Relaxed structures from a DFT study of these cases:
- HfCl4 adsorbed on a full inhibitor layer of acetylacetone (enol) (bound by Hacac → C5H7O2* + ½ H2; 3.4 per nm²) on bare TiN(100)
- the reaction HfCl4 → HfCl3* + Cl* at a full inhibitor layer of acetylacetone (enol) (bound by Hacac → C5H7O2* + ½ H2; 3.4 per nm²) on bare TiN(100)
- the reaction [C5H7O2]* + HfCl4 → Cl* + [C5H7O2]HfCl3* at a full inhibitor layer of acetylacetone (enol) (bound by Hacac → C5H7O2* + ½ H2; 3.4 per nm²) on bare TiN(100)
- HfCl4 adsorbed on a full inhibitor layer of acetylacetone (enol) (bound by Hacac → C5H7O2* + ½ H2; 3.4 per nm²), less one molecule per cell, on bare TiN(100)
- the reaction HfCl4 → HfCl3* + Cl* at a full inhibitor layer of acetylacetone (enol) (bound by Hacac → C5H7O2* + ½ H2; 3.4 per nm²), less one molecule per cell, on bare TiN(100)
- the reaction HfCl4 → HfCl4* (between the inhibitors) at a full inhibitor layer of acetylacetone (enol) (bound by Hacac → C5H7O2* + ½ H2; 3.4 per nm²), less one molecule per cell, on bare TiN(100)
- the reaction [C5H7O2]* + HfCl4 → Cl* + [C5H7O2]HfCl3* at a full inhibitor layer of acetylacetone (enol) (bound by Hacac → C5H7O2* + ½ H2; 3.4 per nm²), less one molecule per cell, on bare TiN(100)

They can include metastable forms and reference structures, such as a clean host or a free molecule. Learned potentials proposed many of the starting structures, and made any amorphous part.

A slab (C25Cl4H35HfN80O10Ti80), relaxed in r2SCAN+rVV10 with the first 80 atoms held:
235
Lattice="13.3585 0 0 0 13.3585 0 0 0 30" pbc="T T F"
N 0 0 6
N 6.679 0 6
Ti 4.676 0.668 6
Ti 11.355 0.668 6
N 2.672 1.336 6
N 9.351 1.336 6
Ti 0.668 2.004 6
Ti 7.347 2.004 6
N 5.343 2.672 6
N 12.023 2.672 6
Ti 3.34 3.34 6
Ti 10.019 3.34 6
N 1.336 4.008 6
N 8.015 4.008 6
Ti 6.011 4.676 6
Ti 12.691 4.676 6
N 4.008 5.343 6
N 10.687 5.343 6
Ti 2.004 6.011 6
Ti 8.683 6.011 6
N 0 6.679 6
N 6.679 6.679 6
Ti 4.676 7.347 6
Ti 11.355 7.347 6
N 2.672 8.015 6
N 9.351 8.015 6
Ti 0.668 8.683 6
Ti 7.347 8.683 6
N 5.343 9.351 6
N 12.023 9.351 6
Ti 3.34 10.019 6
Ti 10.019 10.019 6
N 1.336 10.687 6
N 8.015 10.687 6
Ti 6.011 11.355 6
Ti 12.691 11.355 6
N 4.008 12.023 6
N 10.687 12.023 6
Ti 2.004 12.691 6
Ti 8.683 12.691 6
Ti 0 0 8.112
Ti 6.679 0 8.112
N 4.676 0.668 8.112
N 11.355 0.668 8.112
Ti 2.672 1.336 8.112
Ti 9.351 1.336 8.112
N 0.668 2.004 8.112
N 7.347 2.004 8.112
Ti 5.343 2.672 8.112
Ti 12.023 2.672 8.112
N 3.34 3.34 8.112
N 10.019 3.34 8.112
Ti 1.336 4.008 8.112
Ti 8.015 4.008 8.112
N 6.011 4.676 8.112
N 12.691 4.676 8.112
Ti 4.008 5.343 8.112
Ti 10.687 5.343 8.112
N 2.004 6.011 8.112
N 8.683 6.011 8.112
Ti 0 6.679 8.112
Ti 6.679 6.679 8.112
N 4.676 7.347 8.112
N 11.355 7.347 8.112
Ti 2.672 8.015 8.112
Ti 9.351 8.015 8.112
N 0.668 8.683 8.112
N 7.347 8.683 8.112
Ti 5.343 9.351 8.112
Ti 12.023 9.351 8.112
N 3.34 10.019 8.112
N 10.019 10.019 8.112
Ti 1.336 10.687 8.112
Ti 8.015 10.687 8.112
N 6.011 11.355 8.112
N 12.691 11.355 8.112
Ti 4.008 12.023 8.112
Ti 10.687 12.023 8.112
N 2.004 12.691 8.112
N 8.683 12.691 8.112
N 0 0.001 10.243
N 6.678 0.005 10.243
Ti 4.641 0.662 10.223
Ti 11.32 0.652 10.226
Ti 0.7 2.005 10.229
Ti 7.376 2.01 10.232
N 5.342 2.675 10.24
N 12.022 2.669 10.237
Ti 3.31 3.335 10.237
Ti 9.989 3.33 10.231
Ti 6.043 4.693 10.224
Ti 12.723 4.682 10.217
N 4.007 5.341 10.248
N 10.688 5.338 10.24
Ti 1.981 6.022 10.231
Ti 8.656 5.998 10.215
Ti 4.672 7.35 10.233
Ti 11.378 7.341 10.222
N 9.359 8.014 10.235
Ti 0.692 8.674 10.227
Ti 7.342 8.656 10.206
N 12.03 9.35 10.237
N 5.339 9.352 10.238
Ti 3.32 10.029 10.227
Ti 10.027 10.047 10.208
N 8.01 10.689 10.236
Ti 5.99 11.361 10.222
Ti 12.696 11.35 10.23
Ti 2.03 12.682 10.229
Ti 8.712 12.707 10.22
N 2.672 1.334 10.27
N 9.351 1.338 10.269
N 1.336 4.01 10.264
N 8.013 4.006 10.261
N -0.001 6.684 10.262
N 6.671 6.681 10.258
N 2.678 8.015 10.267
N 1.333 10.687 10.265
N 4.01 12.019 10.262
N 10.695 12.022 10.259
Ti 5.338 2.675 12.214
Ti 12.013 2.67 12.209
Ti 10.683 5.348 12.219
Ti 4.008 5.358 12.231
Ti 9.35 8.018 12.209
Ti 5.353 9.346 12.224
Ti 12.019 9.353 12.222
Ti 8.021 10.683 12.21
Ti 13.355 13.347 12.219
Ti 6.679 13.352 12.219
N 4.699 0.675 12.326
N 11.378 0.67 12.332
N 0.652 1.996 12.333
N 7.327 1.995 12.341
N 5.986 4.675 12.32
N 12.663 4.671 12.3
N 2.017 6.006 12.32
N 8.707 6.024 12.321
N 4.68 7.347 12.34
N 11.332 7.352 12.348
N 0.655 8.684 12.3
N 7.361 8.703 12.331
N 3.357 10.012 12.298
N 10.013 9.995 12.338
N 12.688 11.352 12.33
N 1.989 12.694 12.308
N 8.662 12.68 12.325
Ti 2.671 1.326 12.433
Ti 9.355 1.329 12.434
N 3.353 3.353 12.369
N 10.035 3.354 12.358
Ti 1.34 3.999 12.391
Ti 8.021 4.004 12.395
Ti 0.011 6.678 12.397
Ti 6.701 6.68 12.401
Ti 2.68 8.026 12.43
Ti 1.341 10.684 12.426
N 6.039 11.345 12.351
Ti 4.006 12.019 12.411
Ti 10.682 12.022 12.416
O 2.759 1.252 14.423
O 9.471 1.284 14.419
O 1.013 4.12 14.404
O 7.749 4.152 14.379
O 13.25 6.718 14.404
O 6.753 6.824 14.413
O 2.625 8.086 14.379
O 1.332 10.644 14.371
O 4.038 12.022 14.366
O 10.61 11.979 14.38
H 12.087 2.166 14.756
H 5.442 2.382 14.852
H 0.431 1.767 15.067
C -0.001 3.872 15.124
H 7.092 1.866 15.215
C 6.802 3.996 15.212
C 12.552 6.224 15.345
H 11.021 7.693 15.343
C 12.975 2.43 15.352
C 6.325 2.594 15.474
C 6.312 6.414 15.53
C 3.219 1.231 15.608
C 9.77 1.168 15.648
C 2.225 8.091 15.585
C 1.268 10.412 15.617
C 10.478 12.12 15.634
C 4.263 12.304 15.579
C 12.55 4.869 15.702
H 9.74 3.291 15.877
H 3.161 3.355 15.856
C 6.19 5.062 15.886
H 1.804 6.04 15.914
H 5.838 10.898 15.858
H 5.161 8.146 16.004
H 13.257 12.009 15.992
C 11.666 7.193 16.073
H 11.558 10.337 16.112
C 3.915 0.159 16.186
H 3.469 6.475 16.224
C 1.633 9.196 16.216
C 2.44 6.818 16.348
H 9.814 10.207 16.275
C 10.172 13.331 16.265
H 12.676 2.257 16.387
C 2.971 2.456 16.447
H 11.824 4.551 16.44
H 4.266 10.367 16.446
C 4.938 11.229 16.383
C 9.631 2.404 16.501
H 5.988 2.459 16.503
C 5.891 7.492 16.489
H 12.295 7.967 16.522
C 10.668 10.871 16.45
C 0.775 11.554 16.462
H 1.552 12.325 16.496
H 1.92 2.496 16.745
H 6.766 8.107 16.72
H 5.594 4.826 16.761
H 11.058 6.723 16.844
H 8.634 2.442 16.95
H 4.203 0.279 17.223
H 10.357 2.413 17.315
H 3.58 2.462 17.349
H 1.443 9.102 17.278
H 10.246 13.35 17.346
H 2.216 6.928 17.407
H 5.477 7.1 17.416
H 5.199 11.553 17.389
H 10.739 11.07 17.518
H 0.535 11.252 17.481
Cl 13.228 2.831 19.094
Cl 3.147 4.752 19.287
Cl 13.211 6.631 19.264
Hf 0.931 4.705 19.942
Cl 0.859 4.594 22.242

A slab (C25Cl4H35HfN80O10Ti80), relaxed in r2SCAN+rVV10 with the first 80 atoms held:
235
Lattice="13.3585 0 0 0 13.3585 0 0 0 30" pbc="T T F"
N 0 0 6
N 6.679 0 6
Ti 4.676 0.668 6
Ti 11.355 0.668 6
N 2.672 1.336 6
N 9.351 1.336 6
Ti 0.668 2.004 6
Ti 7.347 2.004 6
N 5.343 2.672 6
N 12.023 2.672 6
Ti 3.34 3.34 6
Ti 10.019 3.34 6
N 1.336 4.008 6
N 8.015 4.008 6
Ti 6.011 4.676 6
Ti 12.691 4.676 6
N 4.008 5.343 6
N 10.687 5.343 6
Ti 2.004 6.011 6
Ti 8.683 6.011 6
N 0 6.679 6
N 6.679 6.679 6
Ti 4.676 7.347 6
Ti 11.355 7.347 6
N 2.672 8.015 6
N 9.351 8.015 6
Ti 0.668 8.683 6
Ti 7.347 8.683 6
N 5.343 9.351 6
N 12.023 9.351 6
Ti 3.34 10.019 6
Ti 10.019 10.019 6
N 1.336 10.687 6
N 8.015 10.687 6
Ti 6.011 11.355 6
Ti 12.691 11.355 6
N 4.008 12.023 6
N 10.687 12.023 6
Ti 2.004 12.691 6
Ti 8.683 12.691 6
Ti 0 0 8.112
Ti 6.679 0 8.112
N 4.676 0.668 8.112
N 11.355 0.668 8.112
Ti 2.672 1.336 8.112
Ti 9.351 1.336 8.112
N 0.668 2.004 8.112
N 7.347 2.004 8.112
Ti 5.343 2.672 8.112
Ti 12.023 2.672 8.112
N 3.34 3.34 8.112
N 10.019 3.34 8.112
Ti 1.336 4.008 8.112
Ti 8.015 4.008 8.112
N 6.011 4.676 8.112
N 12.691 4.676 8.112
Ti 4.008 5.343 8.112
Ti 10.687 5.343 8.112
N 2.004 6.011 8.112
N 8.683 6.011 8.112
Ti 0 6.679 8.112
Ti 6.679 6.679 8.112
N 4.676 7.347 8.112
N 11.355 7.347 8.112
Ti 2.672 8.015 8.112
Ti 9.351 8.015 8.112
N 0.668 8.683 8.112
N 7.347 8.683 8.112
Ti 5.343 9.351 8.112
Ti 12.023 9.351 8.112
N 3.34 10.019 8.112
N 10.019 10.019 8.112
Ti 1.336 10.687 8.112
Ti 8.015 10.687 8.112
N 6.011 11.355 8.112
N 12.691 11.355 8.112
Ti 4.008 12.023 8.112
Ti 10.687 12.023 8.112
N 2.004 12.691 8.112
N 8.683 12.691 8.112
N 0.005 0.007 10.237
N 6.68 0.004 10.243
Ti 4.646 0.677 10.227
Ti 11.322 0.658 10.218
Ti 0.708 2.014 10.23
Ti 7.38 2.004 10.237
N 5.347 2.668 10.248
N 12.033 2.674 10.243
Ti 10.013 3.339 10.223
Ti 3.328 3.356 10.249
N 8.021 4.004 10.243
Ti 6.009 4.679 10.186
N 6.665 6.679 10.241
Ti 4.629 7.343 10.235
Ti 11.348 7.325 10.243
N 9.351 8.007 10.244
Ti 0.691 8.657 10.237
Ti 7.353 8.658 10.211
N 5.335 9.348 10.242
N 12.026 9.342 10.236
Ti 3.312 10.026 10.225
Ti 10.014 10.017 10.21
N 1.327 10.689 10.25
N 8.005 10.687 10.235
Ti 5.987 11.365 10.219
Ti 12.689 11.355 10.21
Ti 2.038 12.691 10.218
Ti 8.713 12.696 10.218
N 2.678 1.346 10.276
N 9.355 1.334 10.267
N 1.334 4.017 10.267
Ti 12.702 4.703 10.25
N 4.005 5.346 10.257
N 10.685 5.336 10.262
Ti 1.996 6.024 10.25
Ti 8.681 6.002 10.257
N 13.355 6.682 10.285
N 2.664 8.021 10.291
N 4.012 12.022 10.257
N 10.691 12.015 10.251
N 6.048 4.643 12.134
Ti 6.684 0.002 12.221
Ti 13.354 0.004 12.208
Ti 12.025 2.676 12.215
Ti 5.342 9.348 12.224
Ti 12.014 9.345 12.217
Ti 8.011 10.675 12.213
N 4.709 0.679 12.332
N 11.392 0.66 12.316
N 0.661 1.994 12.345
N 7.359 1.979 12.339
Ti 5.36 2.694 12.286
N 10.028 3.321 12.308
N 12.669 4.665 12.335
N 2.027 6.031 12.342
Ti 6.659 6.677 12.314
N 4.649 7.382 12.334
N 11.344 7.355 12.341
Ti 9.333 8.022 12.319
N 0.644 8.698 12.322
N 7.313 8.684 12.331
N 3.338 10.023 12.301
N 10.008 10.002 12.295
N 6.035 11.345 12.339
N 12.674 11.358 12.279
N 2.001 12.717 12.279
N 8.669 12.67 12.32
Ti 9.392 1.304 12.447
N 3.356 3.353 12.356
Ti 1.349 3.992 12.405
Ti 8.025 3.968 12.352
Ti 10.667 5.35 12.353
Ti 4.02 5.365 12.394
N 8.648 6.009 12.398
Ti 1.316 10.718 12.375
Ti 4.01 12.015 12.405
Ti 10.691 11.993 12.406
Ti 2.695 1.322 12.458
Ti 13.354 6.675 12.471
Ti 2.638 8.082 12.543
O 6.276 6.147 14.279
O 1.195 10.936 14.265
O 10.679 11.838 14.345
O 4.035 11.984 14.33
O 9.651 1.175 14.412
O 7.721 4.006 14.447
O 1.178 4.11 14.362
C 5.071 5.324 14.363
O 0.016 6.691 14.44
O 2.837 1.246 14.472
O 2.471 8.382 14.575
C 5.36 3.93 14.686
C 6.574 3.328 14.771
Cl 9.21 8.163 14.818
H 7.475 1.387 14.861
Cl 10.371 5.211 14.876
H 4.507 3.366 15.043
H 12.291 2.416 15.097
H 0.6 1.82 15.212
H 4.06 6.981 15.186
C 0.378 3.945 15.339
H 3.138 5.477 15.253
H 5.792 1.459 15.438
C 6.744 1.987 15.399
C 4.135 5.917 15.366
Hf 7.961 6.006 15.365
C 1.246 10.979 15.529
C 9.935 1.02 15.643
C 13.257 2.549 15.608
C 13.107 6.319 15.629
C 10.65 11.977 15.609
C 4.306 12.202 15.552
C 3.25 1.121 15.673
C 2.22 8.685 15.792
H 6.099 11.089 15.807
H 13.062 12.421 15.809
H 11.8 10.212 15.944
H 1.336 13.061 15.858
H 9.412 3.053 15.993
H 2.654 3.145 16.108
C 13.262 5.008 16.103
H 11.496 7.592 16.119
H 4.638 10.164 16.088
C 3.93 0.015 16.209
C 0.715 12.221 16.17
C 10.337 13.175 16.241
C 1.729 9.916 16.273
C 5.099 11.14 16.251
H 7.105 2.115 16.423
H 4.473 5.759 16.398
C 10.989 10.765 16.423
C 9.808 2.209 16.54
C 12.485 7.349 16.518
H 13.08 8.263 16.488
H 10.123 10.098 16.453
C 2.969 2.25 16.637
H 2.165 6.684 16.605
H 13.064 2.374 16.667
Cl 6.807 7.659 16.779
C 2.465 7.686 16.898
H 10.778 2.482 16.961
H 12.765 4.776 17.037
H 3.852 2.472 17.239
H 3.526 7.656 17.156
H 4.207 0.095 17.253
H 2.176 1.956 17.33
H 1.665 10.01 17.348
H 5.201 11.321 17.319
H 0.71 12.166 17.258
H 10.436 13.198 17.32
H 9.156 1.984 17.386
Cl 8.041 4.792 17.411
H 11.266 11.021 17.444
H 12.383 7.004 17.545
H 1.911 7.975 17.788

A slab (C25Cl4H35HfN80O10Ti80), relaxed in r2SCAN+rVV10 with the first 80 atoms held:
235
Lattice="13.3585 0 0 0 13.3585 0 0 0 30" pbc="T T F"
N 0 0 6
N 6.679 0 6
Ti 4.676 0.668 6
Ti 11.355 0.668 6
N 2.672 1.336 6
N 9.351 1.336 6
Ti 0.668 2.004 6
Ti 7.347 2.004 6
N 5.343 2.672 6
N 12.023 2.672 6
Ti 3.34 3.34 6
Ti 10.019 3.34 6
N 1.336 4.008 6
N 8.015 4.008 6
Ti 6.011 4.676 6
Ti 12.691 4.676 6
N 4.008 5.343 6
N 10.687 5.343 6
Ti 2.004 6.011 6
Ti 8.683 6.011 6
N 0 6.679 6
N 6.679 6.679 6
Ti 4.676 7.347 6
Ti 11.355 7.347 6
N 2.672 8.015 6
N 9.351 8.015 6
Ti 0.668 8.683 6
Ti 7.347 8.683 6
N 5.343 9.351 6
N 12.023 9.351 6
Ti 3.34 10.019 6
Ti 10.019 10.019 6
N 1.336 10.687 6
N 8.015 10.687 6
Ti 6.011 11.355 6
Ti 12.691 11.355 6
N 4.008 12.023 6
N 10.687 12.023 6
Ti 2.004 12.691 6
Ti 8.683 12.691 6
Ti 0 0 8.112
Ti 6.679 0 8.112
N 4.676 0.668 8.112
N 11.355 0.668 8.112
Ti 2.672 1.336 8.112
Ti 9.351 1.336 8.112
N 0.668 2.004 8.112
N 7.347 2.004 8.112
Ti 5.343 2.672 8.112
Ti 12.023 2.672 8.112
N 3.34 3.34 8.112
N 10.019 3.34 8.112
Ti 1.336 4.008 8.112
Ti 8.015 4.008 8.112
N 6.011 4.676 8.112
N 12.691 4.676 8.112
Ti 4.008 5.343 8.112
Ti 10.687 5.343 8.112
N 2.004 6.011 8.112
N 8.683 6.011 8.112
Ti 0 6.679 8.112
Ti 6.679 6.679 8.112
N 4.676 7.347 8.112
N 11.355 7.347 8.112
Ti 2.672 8.015 8.112
Ti 9.351 8.015 8.112
N 0.668 8.683 8.112
N 7.347 8.683 8.112
Ti 5.343 9.351 8.112
Ti 12.023 9.351 8.112
N 3.34 10.019 8.112
N 10.019 10.019 8.112
Ti 1.336 10.687 8.112
Ti 8.015 10.687 8.112
N 6.011 11.355 8.112
N 12.691 11.355 8.112
Ti 4.008 12.023 8.112
Ti 10.687 12.023 8.112
N 2.004 12.691 8.112
N 8.683 12.691 8.112
N 0.004 0.006 10.234
Ti 4.64 0.669 10.232
Ti 11.321 0.655 10.214
Ti 0.71 2.012 10.223
Ti 7.379 2.004 10.221
N 5.343 2.664 10.241
N 12.035 2.672 10.236
Ti 10.016 3.335 10.207
Ti 3.326 3.352 10.241
N 8.019 4.006 10.219
Ti 5.997 4.682 10.18
Ti 12.702 4.707 10.241
Ti 2.001 6.025 10.245
N 6.664 6.678 10.233
Ti 11.352 7.327 10.233
Ti 4.641 7.368 10.245
Ti 0.693 8.665 10.235
Ti 7.33 8.667 10.209
N 12.025 9.343 10.235
Ti 10.011 10.011 10.22
N 8.004 10.688 10.238
Ti 5.977 11.336 10.222
Ti 12.686 11.357 10.207
Ti 2.035 12.686 10.225
Ti 8.711 12.697 10.216
N 6.676 13.354 10.242
N 2.675 1.343 10.275
N 9.355 1.33 10.261
N 1.335 4.018 10.26
N 10.686 5.337 10.254
N 4.004 5.351 10.262
N 0 6.685 10.282
N 2.666 8.025 10.295
N 9.346 8.009 10.254
N 5.333 9.35 10.268
Ti 3.338 10.028 10.252
N 1.335 10.689 10.257
N 4.01 12.023 10.273
N 10.688 12.013 10.25
Ti 8.684 6.008 10.35
N 6.043 4.632 12.124
Ti 6.693 0.013 12.214
Ti 13.348 0.003 12.205
Ti 12.027 2.667 12.204
Ti 12.015 9.35 12.216
Ti 8.006 10.68 12.216
N 4.702 0.689 12.34
N 11.39 0.664 12.314
N 0.654 1.996 12.334
N 7.354 1.965 12.309
Ti 5.344 2.683 12.273
N 10.031 3.315 12.282
Ti 8.018 3.919 12.292
N 12.677 4.665 12.309
Ti 10.704 5.333 12.339
N 2.028 6.029 12.336
Ti 6.619 6.69 12.299
N 4.639 7.364 12.321
N 11.341 7.357 12.345
Ti 9.348 8.047 12.336
N 0.642 8.699 12.31
N 7.333 8.681 12.279
N 3.336 10.036 12.326
N 10.01 10.012 12.311
N 6.031 11.361 12.322
N 12.675 11.359 12.278
N 1.997 12.715 12.297
N 8.668 12.676 12.329
Ti 2.673 1.34 12.45
Ti 9.404 1.304 12.444
N 3.354 3.358 12.351
Ti 1.335 4.005 12.392
Ti 4.021 5.341 12.407
Ti 1.308 10.719 12.386
Ti 4.021 12.035 12.439
Ti 10.683 11.997 12.407
N 8.639 5.994 12.524
Ti 0.001 6.688 12.462
Ti 2.643 8.068 12.53
Ti 5.346 9.349 12.461
O 1.138 4.141 14.344
O 6.323 6.116 14.292
O 1.158 10.883 14.274
O 9.641 1.289 14.427
O 7.759 3.87 14.382
C 5.121 5.306 14.384
O 0.025 6.707 14.422
O 10.682 11.936 14.352
O 4.104 12.177 14.4
O 2.697 1.389 14.464
O 2.43 8.335 14.567
C 6.585 3.255 14.742
C 5.396 3.909 14.697
Hf 8.263 5.882 14.721
H 7.422 1.282 14.803
Cl 10.603 5.035 14.84
Cl 5.529 9.186 14.76
Cl 9.144 8.221 14.885
H 12.201 2.579 15.057
H 4.54 3.359 15.068
H 0.46 1.868 15.21
H 4.132 6.98 15.188
C 0.37 4.003 15.346
H 3.195 5.485 15.293
H 5.75 1.424 15.404
C 6.721 1.906 15.356
C 4.195 5.918 15.386
C 1.387 11.005 15.518
H 6.39 11.652 15.527
C 4.465 12.575 15.549
C 13.158 2.64 15.597
C 13.188 6.383 15.637
C 10.651 12.083 15.613
H 1.28 13.107 15.562
C 9.884 1.12 15.666
C 3.117 1.331 15.669
C 2.326 8.707 15.777
H 11.81 10.325 15.954
H 9.08 3.055 16.142
H 2.594 3.384 16.062
C 0 5.088 16.144
C 0.895 12.271 16.145
H 13.163 12.311 16.081
C 3.895 0.311 16.209
H 11.555 7.6 16.197
C 1.969 9.991 16.249
C 5.608 11.899 16.246
C 10.314 13.277 16.251
H 7.099 1.997 16.378
H 4.549 5.768 16.414
H 13.127 8.383 16.363
C 10.994 10.872 16.43
C 12.592 7.442 16.511
H 10.132 10.2 16.451
C 9.698 2.289 16.594
C 2.792 2.468 16.608
H 12.924 2.469 16.648
H 2.254 6.723 16.638
H 5.283 10.946 16.668
H 10.666 2.742 16.82
C 2.557 7.73 16.906
H 6.008 12.53 17.038
H 12.904 4.884 17.106
Cl 7.943 5.651 17.095
H 4.239 0.477 17.222
H 1.905 2.22 17.197
H 3.618 7.711 17.164
H 1.202 12.376 17.184
H 3.61 2.631 17.309
H 2.037 10.139 17.319
H 10.395 13.283 17.33
H 9.267 1.967 17.542
H 11.263 11.125 17.455
H 12.605 7.168 17.564
H 2.004 8.047 17.788

A slab (C25Cl4H35HfN80O10Ti80), relaxed in r2SCAN+rVV10 with the first 80 atoms held:
235
Lattice="13.3585 0 0 0 13.3585 0 0 0 30" pbc="T T F"
N 0 0 6
N 6.679 0 6
Ti 4.676 0.668 6
Ti 11.355 0.668 6
N 2.672 1.336 6
N 9.351 1.336 6
Ti 0.668 2.004 6
Ti 7.347 2.004 6
N 5.343 2.672 6
N 12.023 2.672 6
Ti 3.34 3.34 6
Ti 10.019 3.34 6
N 1.336 4.008 6
N 8.015 4.008 6
Ti 6.011 4.676 6
Ti 12.691 4.676 6
N 4.008 5.343 6
N 10.687 5.343 6
Ti 2.004 6.011 6
Ti 8.683 6.011 6
N 0 6.679 6
N 6.679 6.679 6
Ti 4.676 7.347 6
Ti 11.355 7.347 6
N 2.672 8.015 6
N 9.351 8.015 6
Ti 0.668 8.683 6
Ti 7.347 8.683 6
N 5.343 9.351 6
N 12.023 9.351 6
Ti 3.34 10.019 6
Ti 10.019 10.019 6
N 1.336 10.687 6
N 8.015 10.687 6
Ti 6.011 11.355 6
Ti 12.691 11.355 6
N 4.008 12.023 6
N 10.687 12.023 6
Ti 2.004 12.691 6
Ti 8.683 12.691 6
Ti 0 0 8.112
Ti 6.679 0 8.112
N 4.676 0.668 8.112
N 11.355 0.668 8.112
Ti 2.672 1.336 8.112
Ti 9.351 1.336 8.112
N 0.668 2.004 8.112
N 7.347 2.004 8.112
Ti 5.343 2.672 8.112
Ti 12.023 2.672 8.112
N 3.34 3.34 8.112
N 10.019 3.34 8.112
Ti 1.336 4.008 8.112
Ti 8.015 4.008 8.112
N 6.011 4.676 8.112
N 12.691 4.676 8.112
Ti 4.008 5.343 8.112
Ti 10.687 5.343 8.112
N 2.004 6.011 8.112
N 8.683 6.011 8.112
Ti 0 6.679 8.112
Ti 6.679 6.679 8.112
N 4.676 7.347 8.112
N 11.355 7.347 8.112
Ti 2.672 8.015 8.112
Ti 9.351 8.015 8.112
N 0.668 8.683 8.112
N 7.347 8.683 8.112
Ti 5.343 9.351 8.112
Ti 12.023 9.351 8.112
N 3.34 10.019 8.112
N 10.019 10.019 8.112
Ti 1.336 10.687 8.112
Ti 8.015 10.687 8.112
N 6.011 11.355 8.112
N 12.691 11.355 8.112
Ti 4.008 12.023 8.112
Ti 10.687 12.023 8.112
N 2.004 12.691 8.112
N 8.683 12.691 8.112
N 0.004 0.006 10.234
Ti 4.64 0.67 10.232
Ti 11.322 0.654 10.213
Ti 0.709 2.013 10.223
Ti 7.379 2.005 10.221
N 5.343 2.664 10.241
N 12.035 2.672 10.236
Ti 10.017 3.334 10.206
Ti 3.326 3.352 10.241
N 8.019 4.006 10.218
Ti 5.996 4.682 10.181
Ti 12.702 4.707 10.24
Ti 2.002 6.025 10.244
N 6.664 6.678 10.233
Ti 11.353 7.326 10.233
Ti 4.64 7.368 10.245
Ti 0.693 8.664 10.235
Ti 7.33 8.667 10.209
N 12.026 9.343 10.235
Ti 10.011 10.011 10.219
N 8.004 10.688 10.238
Ti 5.977 11.336 10.221
Ti 12.686 11.356 10.207
N 10.688 12.013 10.249
Ti 2.035 12.686 10.225
Ti 8.711 12.697 10.215
N 6.676 13.354 10.242
N 2.675 1.343 10.274
N 9.355 1.33 10.261
N 1.335 4.018 10.26
N 10.686 5.337 10.254
N 4.004 5.351 10.262
N 0 6.685 10.281
N 2.666 8.025 10.295
N 9.346 8.009 10.254
N 5.334 9.35 10.268
Ti 3.338 10.027 10.252
N 1.334 10.689 10.255
N 4.01 12.023 10.273
Ti 8.683 6.008 10.35
N 6.043 4.633 12.125
Ti 6.693 0.013 12.214
Ti 13.348 0.003 12.205
Ti 12.026 2.667 12.203
Ti 12.015 9.35 12.215
Ti 8.006 10.68 12.215
N 4.703 0.689 12.339
N 11.391 0.664 12.313
N 0.655 1.996 12.334
N 7.355 1.965 12.31
Ti 5.345 2.683 12.274
N 10.03 3.315 12.282
Ti 8.02 3.919 12.292
N 12.676 4.666 12.308
Ti 10.704 5.334 12.339
N 2.028 6.029 12.337
Ti 6.619 6.69 12.298
N 4.64 7.364 12.321
N 11.341 7.358 12.345
Ti 9.349 8.047 12.335
N 0.642 8.698 12.309
N 7.333 8.681 12.279
N 3.336 10.035 12.326
N 10.01 10.012 12.31
N 6.031 11.361 12.322
N 12.675 11.359 12.277
N 1.997 12.715 12.297
N 8.668 12.675 12.329
Ti 2.674 1.34 12.45
Ti 9.404 1.304 12.442
N 3.355 3.358 12.352
Ti 1.335 4.005 12.392
Ti 4.021 5.342 12.408
Ti 1.308 10.719 12.385
Ti 4.021 12.034 12.436
Ti 10.683 11.996 12.405
N 8.639 5.994 12.524
Ti 0.001 6.688 12.461
Ti 2.643 8.068 12.527
Ti 5.346 9.349 12.462
O 1.136 4.14 14.343
O 6.324 6.118 14.291
O 1.153 10.88 14.275
O 10.684 11.934 14.35
O 9.642 1.287 14.426
O 7.761 3.872 14.383
C 5.12 5.307 14.387
O 0.026 6.708 14.42
O 4.105 12.177 14.396
O 2.697 1.387 14.465
O 2.429 8.335 14.568
C 6.587 3.257 14.744
C 5.399 3.91 14.7
Hf 8.264 5.884 14.719
H 7.428 1.286 14.807
Cl 10.605 5.038 14.839
Cl 5.525 9.186 14.761
Cl 9.145 8.224 14.884
H 12.202 2.581 15.066
H 4.543 3.359 15.072
H 0.461 1.87 15.218
H 4.116 6.976 15.187
C 0.372 4.006 15.349
H 3.214 5.463 15.336
H 5.755 1.426 15.405
C 6.726 1.909 15.358
C 4.207 5.92 15.399
C 1.396 11.009 15.515
H 6.406 11.661 15.485
C 4.48 12.58 15.539
H 1.274 13.111 15.537
C 13.16 2.643 15.604
C 13.191 6.386 15.635
C 10.662 12.084 15.611
C 9.889 1.119 15.664
C 3.122 1.328 15.669
C 2.33 8.71 15.777
H 11.837 10.337 15.949
H 9.097 3.06 16.133
H 2.582 3.375 16.069
C 0.004 5.092 16.145
C 0.913 12.278 16.142
H 13.18 12.309 16.112
C 3.908 0.312 16.204
H 11.559 7.603 16.196
C 1.983 9.998 16.246
C 5.641 11.917 16.218
C 10.327 13.279 16.248
H 7.102 2.001 16.381
H 4.589 5.794 16.421
H 13.13 8.389 16.357
H 10.16 10.194 16.442
C 11.015 10.875 16.426
C 12.597 7.448 16.508
C 9.699 2.287 16.593
C 2.792 2.46 16.612
H 2.253 6.727 16.641
H 12.928 2.475 16.656
H 5.327 10.969 16.661
H 10.667 2.728 16.841
C 2.555 7.734 16.908
H 6.057 12.56 16.991
H 12.911 4.891 17.109
Cl 7.943 5.655 17.093
H 4.259 0.48 17.214
H 1.911 2.202 17.206
H 3.616 7.715 17.17
H 1.251 12.397 17.17
H 3.613 2.63 17.308
H 2.059 10.15 17.315
H 10.413 13.286 17.328
H 9.246 1.964 17.532
H 11.279 11.127 17.452
H 12.614 7.176 17.563
H 1.999 8.054 17.787
